Relaxed structures from a DFT study of an adatom of F on free-standing monolayer 1T-SnSe2

They can include metastable forms and reference structures, such as a clean host or a free molecule. Learned potentials proposed many of the starting structures, and made any amorphous part.

A slab (FSe72Sn36, charge +2, net moment 1 μB), relaxed in r2SCAN+rVV10:
109
Lattice="22.8928 0 0 -11.4464 19.8258 0 0 0 19" pbc="T T F"
Se 13.347 7.72 6.647
Se 17.169 7.709 6.65
Se 9.522 1.085 6.714
Se 13.368 1.094 6.685
Se 17.231 1.085 6.747
Se 3.825 4.37 6.724
Se 7.613 4.377 6.698
Se 11.437 4.399 6.663
Se 15.264 4.399 6.663
Se 19.108 4.352 6.733
Se -1.909 7.706 6.685
Se 1.892 7.683 6.695
Se 5.72 7.701 6.677
Se 9.529 7.71 6.662
Se -3.824 11.045 6.671
Se 0.001 11.02 6.683
Se 3.816 11.019 6.688
Se 7.638 11.039 6.692
Se 11.443 11.047 6.687
Se 15.25 11.056 6.675
Se -1.917 14.337 6.719
Se 1.916 14.325 6.712
Se -0.011 17.618 6.719
Se 3.837 17.618 6.745
Se 20.973 1.043 6.779
Se -0.091 4.378 6.78
Se 5.738 14.341 6.752
Se -5.753 14.39 6.759
Se 9.568 14.383 6.782
Se 13.337 14.417 6.794
Se -3.861 17.632 6.814
Se 11.402 17.611 6.825
Se 5.643 1.027 6.876
Se 7.65 17.632 6.892
Se -7.735 17.784 7
Se 0.121 0.071 7.442
Sn 13.344 3.316 8.245
Sn 11.444 6.612 8.233
Sn 15.248 6.619 8.227
Sn -5.727 9.919 8.235
Sn 13.35 9.907 8.241
Sn 11.467 -0.001 8.281
Sn 15.235 -0.001 8.3
Sn 5.738 3.322 8.314
Sn 9.548 3.314 8.271
Sn 17.133 3.326 8.281
Sn 3.827 6.629 8.265
Sn 7.635 6.607 8.255
Sn 19.053 6.646 8.258
Sn -0.018 6.656 8.299
Sn -1.913 9.927 8.255
Sn 1.907 9.918 8.263
Sn 5.718 9.909 8.263
Sn 9.533 9.901 8.255
Sn -7.616 13.194 8.313
Sn -3.799 13.204 8.291
Sn 0.006 13.211 8.28
Sn 3.806 13.204 8.294
Sn 7.607 13.188 8.321
Sn 11.439 13.185 8.322
Sn -1.881 16.509 8.331
Sn 1.902 16.515 8.302
Sn 7.716 0.004 8.372
Sn 1.893 3.406 8.38
Sn -5.66 16.472 8.444
Sn 5.68 16.499 8.381
Sn -1.958 3.403 8.451
Sn 9.476 16.456 8.481
Sn 13.387 16.454 8.529
Sn 7.543 19.821 8.456
Sn -7.359 19.732 8.744
Se 11.451 2.21 9.841
Se 15.243 2.215 9.849
Se 9.54 5.519 9.832
Se 13.351 5.518 9.813
Se 17.156 5.535 9.831
Se -3.833 8.834 9.828
Se 3.811 8.808 9.844
Se 7.626 8.802 9.834
Se 11.447 8.811 9.82
Se 15.26 8.818 9.809
Se 7.635 2.217 9.899
Se 19.04 2.23 9.944
Se 1.92 5.55 9.894
Se 5.714 5.516 9.863
Se -1.946 5.617 9.921
Se -0.002 8.831 9.855
Se -5.713 12.098 9.857
Se -1.899 12.1 9.856
Se 1.902 12.103 9.86
Se 5.706 12.085 9.874
Se 9.529 12.095 9.875
Se 13.357 12.107 9.867
Se -3.757 15.363 9.94
Se 0.014 15.4 9.886
Se 3.784 15.394 9.91
Se -1.846 18.72 9.912
Se 1.901 18.726 9.876
Se 3.792 2.165 9.986
Se 7.576 15.348 9.98
Se -7.578 15.357 10.002
Se 11.433 15.388 9.998
Se 5.639 18.726 9.964
Se -5.522 18.632 10.139
Se 9.217 18.552 10.241
Se -0.104 2.565 10.279
Se -9.3 18.539 10.312
Sn 22.841 0.037 10.43
F 11.404 19.824 12.353

A slab (FSe72Sn36, net moment 1 μB), relaxed in r2SCAN+rVV10:
109
Lattice="22.8928 0 0 -11.4464 19.8258 0 0 0 19" pbc="T T F"
Se 13.329 1.116 7.625
Se 17.137 1.112 7.643
Se 15.232 4.424 7.634
Se 19.055 4.428 7.646
Se 17.146 7.724 7.628
Se -3.805 11.005 7.627
Se -1.891 14.308 7.634
Se 0.012 17.618 7.624
Se 3.833 17.614 7.648
Se 9.514 1.116 7.665
Se 20.94 1.128 7.737
Se 7.585 4.401 7.746
Se 11.408 4.425 7.671
Se -1.891 7.698 7.651
Se 1.922 7.684 7.722
Se 5.71 7.698 7.745
Se 9.511 7.728 7.722
Se 13.32 7.735 7.673
Se 0.025 10.996 7.653
Se 3.835 11.003 7.704
Se 7.636 11.033 7.746
Se 15.237 11.028 7.668
Se -5.712 14.318 7.672
Se 1.935 14.305 7.652
Se 5.753 14.318 7.722
Se -3.81 17.613 7.671
Se 5.662 1.093 7.806
Se 0.031 4.38 7.754
Se 3.782 4.355 7.825
Se 11.429 11.06 7.751
Se 9.567 14.374 7.829
Se 13.331 14.379 7.813
Se 7.668 17.607 7.751
Se -7.622 17.618 7.855
Se 1.859 0.989 8.063
Se 11.521 17.718 8.065
Sn 15.221 0.004 9.208
Sn 13.328 3.317 9.218
Sn 17.128 3.329 9.218
Sn 15.238 6.625 9.219
Sn 19.054 6.64 9.211
Sn -5.718 9.912 9.21
Sn -1.901 9.908 9.213
Sn -3.794 13.198 9.214
Sn 0.013 13.209 9.215
Sn -1.881 16.512 9.212
Sn 1.915 16.518 9.211
Sn 0.002 19.822 9.207
Sn 18.978 0.016 9.272
Sn 9.525 3.311 9.273
Sn 20.921 3.378 9.278
Sn -0.01 6.608 9.28
Sn 3.808 6.602 9.338
Sn 7.621 6.609 9.315
Sn 11.429 6.619 9.267
Sn 1.912 9.908 9.267
Sn 5.723 9.914 9.309
Sn 9.535 9.923 9.317
Sn 13.341 9.922 9.276
Sn -7.598 13.182 9.268
Sn 3.821 13.216 9.267
Sn 7.634 13.228 9.34
Sn -5.666 16.487 9.291
Sn 5.718 16.531 9.278
Sn -3.769 19.815 9.264
Sn 5.714 3.294 9.386
Sn 11.452 13.234 9.392
Sn 22.654 0.136 9.507
Sn 1.881 3.299 9.459
Sn -9.46 16.469 9.516
Sn 9.53 16.548 9.461
Sn -7.545 19.789 9.507
Se 11.448 2.195 10.804
Se 15.225 2.215 10.785
Se 18.993 2.25 10.824
Se 13.349 5.51 10.809
Se 17.141 5.533 10.787
Se -1.976 5.575 10.835
Se -3.823 8.821 10.789
Se -0.015 8.822 10.829
Se 15.269 8.814 10.807
Se -5.674 12.064 10.81
Se -1.891 12.103 10.79
Se 1.901 12.12 10.825
Se -3.747 15.381 10.815
Se 0.019 15.413 10.789
Se 3.798 15.428 10.827
Se -1.84 18.708 10.808
Se 1.894 18.727 10.786
Se 5.626 18.75 10.832
Se 7.666 2.186 10.883
Se 1.883 5.549 10.934
Se 5.725 5.518 10.923
Se 9.546 5.506 10.863
Se 3.804 8.824 10.88
Se 7.626 8.815 10.89
Se 11.451 8.806 10.865
Se 5.706 12.12 10.881
Se 9.53 12.11 10.926
Se 13.387 12.093 10.888
Se -7.479 15.269 10.933
Se 7.581 15.422 10.934
Se -5.521 18.667 10.93
Se 3.828 2.203 11.03
Se -0.167 2.375 10.979
Se 11.453 15.415 11.037
Se 9.294 18.786 10.976
F -10.673 19.347 11.143
Se -8.66 18.229 11.376

A slab (FSe72Sn36, net moment 1 μB), relaxed in r2SCAN+rVV10:
109
Lattice="22.8928 0 0 -11.4464 19.8258 0 0 0 19" pbc="T T F"
Se 9.516 1.1 6.619
Se 13.381 1.099 6.623
Se 7.609 4.398 6.64
Se 11.45 4.398 6.623
Se 15.29 4.397 6.648
Se 9.534 7.698 6.635
Se 13.364 7.697 6.639
Se 7.624 10.997 6.643
Se 11.448 10.996 6.649
Se 15.269 10.996 6.646
Se -5.742 14.337 6.648
Se -1.914 14.326 6.64
Se 1.912 14.327 6.639
Se 5.741 14.338 6.649
Se -3.849 17.628 6.636
Se 0 17.625 6.623
Se 3.848 17.629 6.641
Se 5.626 1.11 6.68
Se 17.272 1.107 6.69
Se 3.779 4.395 6.707
Se 19.12 4.388 6.716
Se -1.897 7.713 6.697
Se 1.894 7.713 6.693
Se 5.706 7.702 6.653
Se 17.189 7.7 6.662
Se -3.816 11.02 6.657
Se -0.002 11.02 6.663
Se 3.815 11.021 6.652
Se 9.541 14.293 6.673
Se 13.347 14.297 6.672
Se -7.711 17.675 6.737
Se 7.706 17.674 6.745
Se -0.002 4.404 6.804
Se 11.438 17.659 6.872
Se 1.675 1.095 6.954
Se 21.216 1.086 6.958
Sn 7.601 0.002 8.205
Sn 15.292 0 8.213
Sn 5.715 3.307 8.246
Sn 9.535 3.299 8.196
Sn 13.361 3.299 8.2
Sn 7.628 6.602 8.216
Sn 11.448 6.597 8.207
Sn 15.268 6.601 8.223
Sn -5.724 9.914 8.232
Sn -1.911 9.931 8.248
Sn 1.911 9.931 8.244
Sn 5.725 9.913 8.224
Sn 9.538 9.896 8.219
Sn 13.356 9.896 8.222
Sn -3.828 13.234 8.22
Sn -0.001 13.234 8.223
Sn 3.826 13.233 8.217
Sn 7.641 13.203 8.221
Sn 11.446 13.184 8.247
Sn 15.249 13.206 8.221
Sn -5.757 16.537 8.233
Sn -1.92 16.532 8.205
Sn 1.917 16.532 8.207
Sn 5.753 16.534 8.239
Sn 0 19.823 8.192
Sn 3.726 0.033 8.323
Sn 19.164 0.027 8.338
Sn 17.182 3.305 8.255
Sn -3.812 6.617 8.263
Sn 0.001 6.634 8.308
Sn 3.815 6.619 8.254
Sn 9.612 16.48 8.268
Sn 13.275 16.488 8.265
Sn 1.923 3.308 8.354
Sn 20.979 3.304 8.365
Se 7.638 2.198 9.787
Se 11.447 2.195 9.767
Se 15.257 2.196 9.795
Se 5.733 5.512 9.816
Se 9.54 5.492 9.782
Se 13.353 5.491 9.786
Se 17.163 5.51 9.825
Se -3.821 8.831 9.825
Se 3.823 8.83 9.818
Se 7.63 8.798 9.796
Se 11.446 8.785 9.792
Se 15.263 8.799 9.802
Se 0.001 8.851 9.844
Se -5.729 12.126 9.8
Se -1.914 12.143 9.804
Se 1.913 12.142 9.802
Se 5.727 12.122 9.797
Se 9.534 12.079 9.81
Se 13.358 12.08 9.811
Se -7.651 15.411 9.808
Se -3.827 15.437 9.792
Se -0.002 15.441 9.784
Se 3.823 15.433 9.794
Se 7.647 15.407 9.813
Se -5.723 18.737 9.814
Se -1.915 18.734 9.771
Se 1.912 18.733 9.775
Se 5.72 18.733 9.825
Se 3.846 2.225 9.908
Se 19.051 2.222 9.917
Se -1.925 5.548 9.888
Se 1.929 5.548 9.882
Se 11.446 15.333 9.895
Se -9.274 18.547 10.186
Se 9.276 18.546 10.194
Se 0.003 2.548 10.252
Sn 0.002 0.01 10.452
F 11.452 19.808 12.381

A slab (FSe72Sn36, net moment 1 μB), relaxed in r2SCAN+rVV10:
109
Lattice="22.8928 0 0 -11.4464 19.8258 0 0 0 19" pbc="T T F"
Se 1.912 1.1 7.296
Se 5.721 1.098 7.285
Se 9.537 1.1 7.275
Se 13.355 1.099 7.276
Se 17.167 1.1 7.288
Se 20.985 1.099 7.33
Se -0.005 4.412 7.281
Se 3.814 4.405 7.28
Se 7.628 4.405 7.272
Se 11.447 4.406 7.268
Se 15.264 4.407 7.27
Se 19.086 4.411 7.278
Se -1.906 7.715 7.273
Se 1.909 7.714 7.273
Se 5.722 7.712 7.271
Se 9.538 7.711 7.267
Se 13.355 7.714 7.266
Se 17.171 7.715 7.269
Se -3.814 11.02 7.274
Se 0.002 11.019 7.275
Se 3.815 11.021 7.277
Se 7.63 11.02 7.274
Se 11.448 11.021 7.273
Se 15.265 11.022 7.275
Se -5.721 14.323 7.284
Se -1.906 14.323 7.279
Se 1.909 14.322 7.281
Se 5.723 14.325 7.287
Se 9.54 14.303 7.258
Se 13.358 14.324 7.289
Se -7.63 17.624 7.301
Se -3.815 17.624 7.285
Se 0.001 17.624 7.281
Se 3.818 17.622 7.294
Se 7.597 17.669 7.301
Se 11.484 17.667 7.302
Sn 9.539 3.305 8.848
Sn 13.354 3.306 8.847
Sn -3.814 6.612 8.848
Sn 7.631 6.609 8.846
Sn 11.447 6.609 8.842
Sn 15.265 6.61 8.844
Sn -5.72 9.915 8.848
Sn -1.906 9.915 8.849
Sn 9.539 9.911 8.846
Sn 13.362 9.908 8.848
Sn 9.541 16.435 8.782
Sn 0.03 0.021 8.893
Sn 3.825 0.003 8.878
Sn 7.634 0.002 8.859
Sn 11.445 0.002 8.854
Sn 15.253 0.004 8.867
Sn 19.047 0.025 8.89
Sn -1.906 3.316 8.875
Sn 1.905 3.31 8.863
Sn 5.724 3.306 8.856
Sn 17.172 3.311 8.853
Sn 0.001 6.612 8.851
Sn 3.814 6.609 8.851
Sn 1.907 9.915 8.851
Sn 5.718 9.908 8.85
Sn -7.623 13.219 8.86
Sn -3.812 13.219 8.855
Sn 0 13.22 8.854
Sn 3.811 13.22 8.859
Sn 7.611 13.205 8.865
Sn 11.469 13.205 8.865
Sn -9.53 16.523 8.884
Sn -5.718 16.524 8.869
Sn -1.906 16.524 8.858
Sn 1.905 16.524 8.863
Sn 5.718 16.524 8.882
Se 3.825 2.212 10.44
Se 7.636 2.208 10.43
Se 11.446 2.208 10.425
Se 15.254 2.213 10.43
Se 19.057 2.234 10.45
Se -1.908 5.523 10.436
Se 1.91 5.517 10.432
Se 5.726 5.513 10.427
Se 9.54 5.511 10.421
Se 13.354 5.512 10.42
Se 17.168 5.515 10.426
Se -3.815 8.814 10.425
Se 0.001 8.815 10.427
Se 3.814 8.81 10.428
Se 7.633 8.812 10.423
Se 11.447 8.811 10.42
Se 15.266 8.808 10.424
Se -5.718 12.113 10.432
Se -1.906 12.116 10.43
Se 1.906 12.115 10.431
Se 5.715 12.102 10.437
Se 9.54 12.117 10.422
Se 13.365 12.101 10.436
Se -7.622 15.415 10.448
Se -3.809 15.419 10.437
Se -0.002 15.42 10.435
Se 3.809 15.416 10.444
Se 7.613 15.394 10.441
Se 11.467 15.392 10.441
Se -5.711 18.729 10.447
Se -1.905 18.728 10.434
Se 1.9 18.73 10.439
Se 0.021 2.233 10.454
Se -9.521 18.726 10.466
Se 5.704 18.729 10.459
Se 9.538 18.719 10.527
F 20.996 0.328 11.742

A slab (FSe72Sn36, net moment 1 μB), relaxed in r2SCAN+rVV10:
109
Lattice="22.8928 0 0 -11.4464 19.8258 0 0 0 19" pbc="T T F"
Se 5.8 1.155 7.447
Se 17.115 1.161 7.434
Se 20.915 1.174 7.389
Se 1.891 14.319 7.44
Se -0.016 17.649 7.443
Se 7.576 17.638 7.417
Se 3.783 17.656 7.417
Se 1.89 1.069 7.509
Se 9.521 1.137 7.498
Se 13.336 1.161 7.464
Se -0.012 4.404 7.488
Se 3.816 4.401 7.523
Se 7.632 4.438 7.519
Se 11.434 4.465 7.523
Se 15.231 4.463 7.504
Se 19.048 4.461 7.482
Se -1.928 7.728 7.518
Se 1.912 7.705 7.513
Se 5.709 7.714 7.537
Se 17.15 7.768 7.548
Se -0.01 11.006 7.5
Se 3.81 10.99 7.492
Se 7.634 11.016 7.544
Se -1.912 14.318 7.493
Se 5.721 14.315 7.451
Se 9.535 14.306 7.537
Se -3.854 17.624 7.543
Se 11.396 17.623 7.507
Se 9.545 7.766 7.566
Se 13.328 7.789 7.585
Se -3.836 11.026 7.563
Se 11.463 11.077 7.641
Se 15.231 11.085 7.652
Se -5.755 14.336 7.69
Se -7.721 17.554 7.827
Se 13.413 14.475 7.87
Sn 15.234 0.034 9.017
Sn 19.008 0.038 8.998
Sn 3.962 0.109 8.956
Sn 22.751 0.066 8.953
Sn 20.946 3.338 9.043
Sn 3.799 13.225 9.033
Sn -1.845 16.529 9.049
Sn 1.905 16.534 9.002
Sn 5.656 16.535 8.996
Sn 9.386 16.534 9.047
Sn 7.684 0.013 9.109
Sn 11.458 0.033 9.052
Sn 1.881 3.311 9.07
Sn 5.739 3.344 9.09
Sn 9.543 3.34 9.09
Sn 13.341 3.345 9.08
Sn 17.137 3.346 9.051
Sn -3.828 6.631 9.098
Sn -0.01 6.616 9.089
Sn 3.801 6.616 9.107
Sn 7.626 6.637 9.127
Sn 11.435 6.645 9.14
Sn 15.244 6.647 9.13
Sn -1.902 9.918 9.104
Sn 1.9 9.917 9.079
Sn 5.705 9.922 9.104
Sn 0.013 13.225 9.051
Sn 7.59 13.232 9.085
Sn -5.712 9.92 9.163
Sn 9.519 9.943 9.164
Sn 13.332 9.945 9.225
Sn -3.77 13.225 9.152
Sn -5.597 16.537 9.248
Sn 15.276 13.173 9.307
Sn 11.394 13.257 9.26
Sn 13.079 16.696 9.294
F -10.095 18.851 10.063
Se -0.029 2.156 10.606
Se 3.775 2.157 10.647
Se 15.249 2.219 10.626
Se 19.047 2.229 10.603
Se 1.904 12.127 10.635
Se 0.056 15.444 10.615
Se 3.786 15.452 10.592
Se 7.503 15.464 10.628
Se 1.921 18.733 10.6
Se 5.684 18.741 10.579
Se 9.485 18.777 10.575
Se 7.627 2.227 10.661
Se 11.444 2.233 10.653
Se -1.92 5.489 10.659
Se 1.901 5.48 10.671
Se 5.69 5.491 10.694
Se 9.534 5.516 10.699
Se 13.335 5.52 10.697
Se 17.17 5.517 10.671
Se -3.796 8.804 10.704
Se 0.007 8.819 10.672
Se 3.794 8.817 10.676
Se 7.596 8.836 10.714
Se 15.268 8.844 10.75
Se -1.852 12.115 10.684
Se 5.691 12.135 10.654
Se -3.614 15.449 10.728
Se -1.867 18.733 10.651
Se -5.701 18.817 10.709
Se 11.414 8.832 10.757
Se -5.646 12.083 10.799
Se 9.455 12.138 10.752
Se 11.152 15.522 10.769
Se 13.324 12.145 10.855
Se -7.02 15.206 11.165
Se -8.603 16.804 11.611

A slab (FSe72Sn36, charge +1), relaxed in r2SCAN+rVV10:
109
Lattice="22.8928 0 0 -11.4464 19.8258 0 0 0 19" pbc="T T F"
Se 5.808 1.159 7.434
Se 17.125 1.151 7.438
Se 20.908 1.167 7.391
Se 7.577 17.644 7.429
Se 3.782 17.654 7.43
Se 1.905 1.057 7.515
Se 9.534 1.129 7.503
Se 13.331 1.153 7.469
Se -0.011 4.412 7.483
Se 3.814 4.398 7.519
Se 7.636 4.452 7.517
Se 11.434 4.462 7.518
Se 15.233 4.47 7.498
Se 19.048 4.459 7.475
Se -1.919 7.725 7.511
Se 1.903 7.701 7.511
Se 5.718 7.71 7.536
Se 17.142 7.765 7.538
Se -0.01 11.009 7.5
Se 3.811 11.002 7.498
Se 7.631 11.018 7.548
Se -1.917 14.314 7.501
Se 1.9 14.316 7.452
Se 5.712 14.31 7.464
Se 9.542 14.298 7.548
Se -3.854 17.625 7.547
Se 11.394 17.619 7.513
Se -0.014 17.658 7.456
Se 9.538 7.763 7.562
Se 13.335 7.784 7.577
Se -3.836 11.041 7.56
Se 11.462 11.093 7.642
Se 15.228 11.09 7.645
Se -5.745 14.334 7.692
Se -7.723 17.579 7.83
Se 13.401 14.47 7.874
Sn 3.981 0.12 8.938
Sn 15.235 0.033 9.026
Sn 19.007 0.036 9.004
Sn 22.748 0.062 8.956
Sn 17.138 3.346 9.046
Sn 20.945 3.338 9.038
Sn 3.798 13.225 9.045
Sn 1.905 16.532 9.017
Sn 5.655 16.533 9.011
Sn 7.69 0.015 9.113
Sn 11.461 0.032 9.061
Sn 1.879 3.314 9.066
Sn 5.744 3.35 9.084
Sn 9.546 3.341 9.089
Sn 13.343 3.344 9.077
Sn -3.829 6.632 9.087
Sn -0.011 6.617 9.082
Sn 3.8 6.618 9.103
Sn 7.627 6.639 9.123
Sn 11.436 6.646 9.133
Sn 15.244 6.648 9.118
Sn -1.903 9.919 9.1
Sn 1.899 9.918 9.081
Sn 5.703 9.922 9.106
Sn 0.014 13.225 9.058
Sn 7.587 13.23 9.097
Sn -1.843 16.529 9.059
Sn 9.385 16.531 9.057
Sn -5.713 9.922 9.154
Sn 9.518 9.942 9.164
Sn 13.332 9.945 9.218
Sn -3.768 13.225 9.154
Sn -5.593 16.537 9.249
Sn 15.275 13.174 9.305
Sn 11.388 13.254 9.264
Sn 13.079 16.694 9.297
F -10.102 18.843 10.071
Se 3.767 2.131 10.636
Se -0.026 2.158 10.603
Se 15.252 2.223 10.626
Se 19.048 2.222 10.6
Se -1.912 5.495 10.65
Se 1.908 12.128 10.642
Se 0.054 15.442 10.627
Se 3.785 15.443 10.607
Se 7.503 15.463 10.641
Se 1.912 18.741 10.61
Se 5.692 18.749 10.589
Se 9.478 18.784 10.581
Se 7.626 2.232 10.66
Se 11.445 2.226 10.653
Se 1.89 5.485 10.665
Se 5.695 5.497 10.689
Se 9.525 5.523 10.693
Se 13.346 5.528 10.688
Se 17.162 5.523 10.661
Se -3.798 8.804 10.696
Se 0.003 8.806 10.667
Se 3.793 8.814 10.677
Se 7.594 8.821 10.713
Se 15.267 8.834 10.739
Se -1.862 12.116 10.686
Se 5.682 12.136 10.663
Se -3.615 15.437 10.732
Se -1.862 18.738 10.658
Se -5.721 18.832 10.703
Se 11.417 8.829 10.752
Se -5.637 12.089 10.794
Se 9.461 12.137 10.757
Se 13.311 12.151 10.849
Se 11.15 15.503 10.771
Se -7.015 15.208 11.165
Se -8.598 16.802 11.609

A slab (FSe72Sn36, charge +1), relaxed in r2SCAN+rVV10:
109
Lattice="22.8928 0 0 -11.4464 19.8258 0 0 0 19" pbc="T T F"
Se 9.539 14.133 7.093
Se 7.608 10.967 7.248
Se 11.469 10.967 7.25
Se 1.901 1.11 7.322
Se 5.717 1.101 7.303
Se 9.538 1.098 7.294
Se 13.359 1.101 7.299
Se 17.176 1.11 7.318
Se -0.005 4.422 7.339
Se 3.808 4.407 7.307
Se 7.627 4.398 7.288
Se 11.449 4.398 7.287
Se 15.269 4.408 7.304
Se 19.083 4.422 7.337
Se -1.908 7.725 7.33
Se 1.905 7.721 7.318
Se 5.712 7.696 7.289
Se 9.538 7.685 7.268
Se 13.365 7.696 7.289
Se 17.172 7.722 7.318
Se -3.815 11.026 7.323
Se -0.002 11.025 7.322
Se 3.811 11.02 7.302
Se 15.265 11.021 7.305
Se -5.726 14.33 7.315
Se -1.909 14.325 7.319
Se 1.909 14.329 7.311
Se 5.724 14.334 7.279
Se 13.353 14.335 7.284
Se -7.647 17.634 7.314
Se -3.821 17.624 7.31
Se 0.004 17.624 7.307
Se 3.83 17.634 7.309
Se 20.986 1.13 7.395
Se 7.679 17.696 7.365
Se 11.398 17.697 7.37
Sn 9.538 16.222 8.56
Sn 9.538 9.879 8.828
Sn 7.592 13.145 8.808
Sn 11.485 13.145 8.811
Sn 3.832 0.012 8.896
Sn 7.635 0.003 8.879
Sn 11.442 0.003 8.877
Sn 15.245 0.012 8.891
Sn 0.049 0.099 8.949
Sn 19.029 0.098 8.945
Sn 1.919 3.339 8.903
Sn 5.728 3.308 8.877
Sn 9.538 3.301 8.867
Sn 13.349 3.308 8.874
Sn 17.158 3.339 8.899
Sn -1.908 3.359 8.938
Sn -3.819 6.635 8.906
Sn 0.002 6.635 8.907
Sn 3.815 6.613 8.885
Sn 7.629 6.598 8.862
Sn 11.447 6.598 8.862
Sn 15.262 6.613 8.885
Sn -5.721 9.923 8.896
Sn -1.908 9.928 8.906
Sn 1.904 9.923 8.895
Sn 5.71 9.889 8.864
Sn 13.367 9.889 8.866
Sn -7.622 13.217 8.882
Sn -3.813 13.224 8.901
Sn -0.003 13.224 8.899
Sn 3.806 13.217 8.878
Sn -9.527 16.526 8.89
Sn -5.72 16.526 8.893
Sn -1.908 16.526 8.891
Sn 1.904 16.526 8.889
Sn 5.711 16.527 8.884
Se 7.709 15.418 10.35
Se 9.538 5.507 10.44
Se 7.638 8.814 10.429
Se 11.438 8.813 10.43
Se 5.734 12.116 10.438
Se 9.538 12.119 10.37
Se 13.342 12.115 10.442
Se 11.366 15.418 10.353
Se 3.819 2.211 10.467
Se 7.631 2.205 10.452
Se 11.446 2.204 10.451
Se 15.259 2.21 10.463
Se 0.019 2.263 10.524
Se 19.057 2.262 10.521
Se -1.908 5.546 10.501
Se 1.915 5.528 10.482
Se 5.727 5.51 10.453
Se 13.35 5.509 10.452
Se 17.162 5.527 10.48
Se -3.82 8.83 10.484
Se 0.004 8.83 10.484
Se 3.822 8.819 10.464
Se 15.255 8.818 10.465
Se -5.731 12.127 10.473
Se -1.907 12.129 10.482
Se 1.916 12.127 10.47
Se -7.651 15.418 10.468
Se -3.821 15.428 10.474
Se 0.006 15.428 10.472
Se 3.835 15.418 10.463
Se -9.537 18.726 10.481
Se -5.724 18.726 10.467
Se -1.907 18.73 10.461
Se 1.909 18.726 10.463
Se 5.722 18.724 10.476
Se 9.538 18.806 10.614
F 20.981 0.176 11.907

A slab (FSe72Sn36, charge +1), relaxed in r2SCAN+rVV10:
109
Lattice="22.8928 0 0 -11.4464 19.8258 0 0 0 19" pbc="T T F"
Se 13.408 1.101 6.747
Se 11.422 4.387 6.734
Se 9.504 7.683 6.736
Se 13.342 7.697 6.741
Se 9.528 1.085 6.761
Se 17.337 1.122 6.841
Se 7.563 4.361 6.752
Se 15.276 4.401 6.764
Se 1.863 7.729 6.819
Se 5.662 7.654 6.759
Se 17.169 7.712 6.772
Se -1.921 7.755 6.835
Se -3.823 11.041 6.767
Se 0 11.031 6.79
Se 3.816 11.028 6.768
Se 7.605 10.978 6.756
Se 11.434 10.999 6.759
Se 15.259 11.001 6.752
Se -1.899 14.336 6.776
Se 1.928 14.337 6.77
Se 5.755 14.349 6.776
Se 9.529 14.278 6.796
Se 13.369 14.308 6.81
Se -5.734 14.354 6.776
Se -3.839 17.624 6.833
Se 0.016 17.624 6.765
Se 3.872 17.642 6.781
Se 5.618 1.019 6.92
Se 3.645 4.267 6.855
Se 19.112 4.412 6.883
Se -0.105 4.532 6.946
Se 11.468 17.515 6.923
Se 7.722 17.715 6.884
Se 21.31 1.307 6.98
Se -7.688 17.747 6.963
Se 0.641 0.845 7.543
Sn 9.514 3.297 8.321
Sn 13.343 3.309 8.316
Sn 7.599 6.581 8.316
Sn 11.424 6.594 8.307
Sn 15.239 6.615 8.336
Sn 5.708 9.896 8.336
Sn 9.519 9.882 8.326
Sn 13.336 9.894 8.329
Sn 17.148 9.931 8.34
Sn -3.811 13.222 8.343
Sn 3.837 13.235 8.345
Sn 15.249 13.188 8.346
Sn 1.941 16.532 8.347
Sn 0.042 19.823 8.326
Sn 15.303 0.006 8.354
Sn 5.666 3.288 8.35
Sn 17.151 3.335 8.393
Sn 3.77 6.598 8.356
Sn -3.855 6.681 8.401
Sn -1.923 9.964 8.376
Sn 1.917 9.95 8.369
Sn 0.017 13.237 8.353
Sn 7.638 13.188 8.351
Sn 11.439 13.174 8.372
Sn -5.697 16.463 8.42
Sn -1.877 16.518 8.367
Sn 5.763 16.529 8.376
Sn 9.613 16.463 8.386
Sn 13.288 16.46 8.441
Sn -3.748 19.816 8.401
Sn 1.684 3.349 8.528
Sn -0.028 6.719 8.474
Sn -1.975 3.464 8.63
Sn 7.671 19.82 8.552
Sn -7.414 19.652 8.764
Se 7.594 2.198 9.935
Se 11.432 2.198 9.891
Se 15.24 2.205 9.921
Se 5.677 5.466 9.917
Se 9.509 5.485 9.89
Se 13.328 5.498 9.896
Se 3.815 8.816 9.931
Se 7.603 8.768 9.902
Se 11.424 8.776 9.897
Se 15.242 8.81 9.912
Se -5.733 12.131 9.919
Se -1.904 12.15 9.939
Se 1.926 12.148 9.935
Se 5.729 12.112 9.92
Se 9.525 12.059 9.931
Se 13.346 12.073 9.932
Se 0.032 15.434 9.934
Se 3.841 15.43 9.932
Se 7.662 15.422 9.944
Se -1.838 18.725 9.943
Se 1.939 18.737 9.917
Se 3.637 2.118 9.969
Se 17.131 5.54 9.956
Se 1.923 5.563 10.023
Se -3.854 8.884 9.954
Se -0.001 8.9 9.995
Se 11.437 15.32 10.034
Se -7.623 15.387 9.964
Se -3.777 15.391 9.959
Se 5.712 18.725 9.996
Se 19.02 2.23 10.063
Se -1.986 5.688 10.088
Se -5.516 18.625 10.142
Se 9.4 18.62 10.222
Sn 0.112 0.177 10.326
Se -9.253 18.473 10.351
Se -0.159 2.734 10.534
F 0.126 0.086 12.266
